Relaxed structures: Fm-3m Ag(111) on P2/c LuTaO4(010)

11 cells of Ag(111) on 3 of LuTaO4(010), with [1-21] along [100]; the film is strained by +2.3% and −4.2% in the plane and +1.0% along its normal. The learned potential PET-MAD placed the film on the substrate, for up to three pairs of terminations. DFT then relaxed up to 6 Å on each side of the interface, with the rest of the substrate held and the rest of the film rigid, and the same atoms of each slab alone.

The interface (Ag55Lu24O96Ta24), relaxed in r2SCAN+rVV10:
199
Lattice="5.0207 0 0 1.5845 15.4834 0 0 0 46.08" pbc="T T F"
O 3.636 0.193 6.715
O 1.648 2.394 6.715
O 4.164 5.354 6.715
O 2.176 7.555 6.715
O 4.692 10.515 6.715
O 2.704 12.716 6.715
Lu 5.413 3.873 7.677
Lu 5.941 9.034 7.677
Lu 6.469 14.195 7.677
Ta 2.639 1.291 7.802
Ta 3.167 6.453 7.802
Ta 3.695 11.614 7.802
O 1.308 0.048 8.565
O 3.975 2.532 8.566
O 1.836 5.209 8.565
O 4.503 7.693 8.566
O 2.364 10.37 8.565
O 5.031 12.854 8.566
O 1.597 2.609 9.379
O 4.214 5.131 9.38
O 2.125 7.77 9.379
O 4.742 10.292 9.38
O 2.653 12.931 9.379
O 5.27 15.454 9.38
Ta 2.906 3.87 10.07
Ta 3.434 9.031 10.07
Ta 3.962 14.192 10.07
Lu 0.132 1.291 10.43
Lu 5.681 6.452 10.43
Lu 6.209 11.614 10.43
O 1.737 4.706 11.249
O 2.266 9.867 11.249
O 2.794 15.028 11.249
O 4.074 3.035 11.252
O 4.602 8.196 11.252
O 5.13 13.357 11.252
O 3.833 0.47 12.138
O 1.452 2.11 12.138
O 4.361 5.632 12.138
O 1.98 7.271 12.138
O 4.889 10.793 12.138
O 2.508 12.432 12.138
Lu 0.396 3.871 12.949
Lu 0.924 9.032 12.949
Lu 1.452 14.193 12.949
Ta 2.642 1.29 13.328
Ta 3.171 6.451 13.328
Ta 3.699 11.613 13.328
O 1.331 -0.001 14.039
O 3.954 2.581 14.039
O 1.859 5.16 14.039
O 4.482 7.742 14.039
O 2.388 10.322 14.039
O 5.01 12.904 14.039
O 3.689 0.001 14.755
O 1.595 2.58 14.755
O 4.218 5.162 14.755
O 2.123 7.741 14.755
O 4.746 10.323 14.755
O 2.652 12.902 14.755
Ta 2.907 3.871 15.466
Ta 3.435 9.032 15.466
Ta 3.963 14.193 15.466
Lu 0.132 1.29 15.844
Lu 0.66 6.451 15.844
Lu 1.188 11.613 15.844
O 4.097 3.051 16.655
O 1.716 4.691 16.655
O 4.625 8.212 16.655
O 2.244 9.852 16.655
O 5.154 13.373 16.655
O 2.772 15.013 16.655
O 3.833 0.47 17.511
O 1.452 2.11 17.511
O 4.361 5.632 17.511
O 1.98 7.271 17.511
O 4.889 10.793 17.511
O 2.508 12.432 17.511
Lu 0.396 3.871 18.322
Lu 0.924 9.032 18.322
Lu 1.452 14.193 18.322
Ta 2.642 1.29 18.701
Ta 3.171 6.451 18.701
Ta 3.699 11.613 18.701
O 1.331 -0.001 19.412
O 3.954 2.581 19.412
O 1.859 5.16 19.412
O 4.482 7.742 19.412
O 2.388 10.322 19.412
O 5.01 12.904 19.412
O 3.689 0.001 20.128
O 1.595 2.58 20.128
O 4.218 5.162 20.128
O 2.123 7.741 20.128
O 4.746 10.323 20.128
O 2.652 12.902 20.128
Ta 2.907 3.871 20.839
Ta 3.435 9.032 20.839
Ta 3.963 14.193 20.839
Lu 0.132 1.29 21.217
Lu 0.66 6.451 21.217
Lu 1.188 11.613 21.217
O 4.097 3.051 22.029
O 1.716 4.691 22.029
O 4.625 8.212 22.029
O 2.244 9.852 22.029
O 5.154 13.373 22.029
O 2.772 15.013 22.029
O 3.826 0.457 22.894
O 1.459 2.124 22.895
O 4.358 5.62 22.896
O 1.986 7.284 22.898
O 4.883 10.78 22.898
O 2.512 12.444 22.896
Lu 0.401 3.874 23.707
Lu 0.924 9.032 23.707
Lu 6.469 14.191 23.707
Ta 2.643 1.291 24.064
Ta 3.173 6.452 24.066
Ta 3.696 11.612 24.067
O 1.332 0.01 24.746
O 3.954 2.572 24.746
O 1.879 5.163 24.753
O 4.47 7.742 24.751
O 2.397 10.323 24.751
O 4.991 12.901 24.752
O 1.57 2.603 25.564
O 4.27 5.139 25.563
O 2.084 7.759 25.568
O 4.783 10.306 25.569
O 2.6 12.927 25.563
O 5.303 15.462 25.563
Ta 2.922 3.87 26.272
Ta 3.433 9.033 26.268
Ta 3.949 14.196 26.272
Lu 0.134 1.29 26.48
Lu 0.669 6.447 26.513
Lu 6.2 11.619 26.512
O 3.933 2.801 27.381
O 1.934 4.947 27.39
O 4.441 7.965 27.383
O 2.424 10.098 27.384
O 4.938 13.118 27.389
O 2.945 15.269 27.382
Ag 2.58 1.281 29.885
Ag 5.01 2.678 29.869
Ag 2.387 4.107 29.928
Ag 4.825 5.503 29.935
Ag 2.231 6.917 29.919
Ag 4.683 8.299 29.877
Ag 2.065 9.743 29.875
Ag 4.527 11.128 29.912
Ag 1.933 12.54 29.935
Ag 4.359 13.936 29.934
Ag 1.735 15.364 29.88
Ag 1.625 2.599 32.25
Ag 3.72 9.632 32.239
Ag 4.225 1.192 32.253
Ag 4.053 4.004 32.259
Ag 1.462 5.417 32.29
Ag 3.886 6.828 32.274
Ag 1.292 8.239 32.252
Ag 1.132 11.043 32.273
Ag 3.563 12.452 32.279
Ag 5.99 13.867 32.274
Ag 3.389 15.266 32.262
Ag 0.825 1.081 34.622
Ag 3.252 2.489 34.622
Ag 0.657 3.896 34.622
Ag 3.083 5.304 34.622
Ag 5.509 6.711 34.622
Ag 2.915 8.119 34.622
Ag 5.341 9.526 34.622
Ag 2.747 10.934 34.622
Ag 5.173 12.341 34.622
Ag 2.578 13.749 34.622
Ag 5.004 15.157 34.622
Ag 2.467 1.01 36.982
Ag 4.893 2.418 36.982
Ag 2.299 3.825 36.982
Ag 4.725 5.233 36.982
Ag 2.13 6.64 36.982
Ag 4.556 8.048 36.982
Ag 1.962 9.456 36.982
Ag 4.388 10.863 36.982
Ag 1.794 12.271 36.982
Ag 4.22 13.678 36.982
Ag 1.625 15.086 36.982
Ag 4.113 0.948 39.369
Ag 1.518 2.356 39.369
Ag 3.944 3.763 39.369
Ag 1.35 5.171 39.369
Ag 3.776 6.579 39.369
Ag 1.181 7.986 39.369
Ag 3.607 9.394 39.369
Ag 6.034 10.801 39.369
Ag 3.439 12.209 39.369
Ag 5.865 13.617 39.369
Ag 3.271 15.024 39.369

The strained slab of Fm-3m Ag(111) alone (Ag55), relaxed in r2SCAN+rVV10:
55
Lattice="5.0207 0 0 1.5845 15.4834 0 0 0 23.04" pbc="T T F"
Ag 2.572 1.256 6.775
Ag 5 2.663 6.777
Ag 2.406 4.07 6.774
Ag 4.831 5.479 6.776
Ag 2.238 6.886 6.777
Ag 4.664 8.294 6.776
Ag 2.069 9.702 6.774
Ag 4.497 11.108 6.776
Ag 1.901 12.517 6.774
Ag 4.326 13.925 6.776
Ag 1.733 15.33 6.772
Ag 4.221 1.184 9.159
Ag 1.626 2.591 9.156
Ag 4.05 3.999 9.157
Ag 1.456 5.407 9.158
Ag 3.883 6.815 9.158
Ag 1.289 8.223 9.156
Ag 3.715 9.631 9.16
Ag 6.144 11.039 9.157
Ag 3.548 12.445 9.157
Ag 5.972 13.855 9.156
Ag 3.379 15.26 9.158
Ag 0.839 1.107 11.521
Ag 3.266 2.514 11.521
Ag 0.671 3.922 11.521
Ag 3.097 5.33 11.521
Ag 5.523 6.737 11.521
Ag 2.929 8.145 11.521
Ag 5.355 9.552 11.521
Ag 2.761 10.96 11.521
Ag 5.187 12.367 11.521
Ag 2.592 13.775 11.521
Ag 5.018 15.183 11.521
Ag 2.481 1.036 13.881
Ag 4.907 2.444 13.881
Ag 2.313 3.851 13.881
Ag 4.739 5.259 13.881
Ag 2.144 6.666 13.881
Ag 4.57 8.074 13.881
Ag 1.976 9.482 13.881
Ag 4.402 10.889 13.881
Ag 1.808 12.297 13.881
Ag 4.234 13.704 13.881
Ag 1.639 15.112 13.881
Ag 4.127 0.974 16.268
Ag 1.532 2.382 16.268
Ag 3.958 3.789 16.268
Ag 1.364 5.197 16.268
Ag 3.79 6.604 16.268
Ag 1.195 8.012 16.268
Ag 3.622 9.42 16.268
Ag 6.048 10.827 16.268
Ag 3.453 12.235 16.268
Ag 5.879 13.642 16.268
Ag 3.285 15.05 16.268
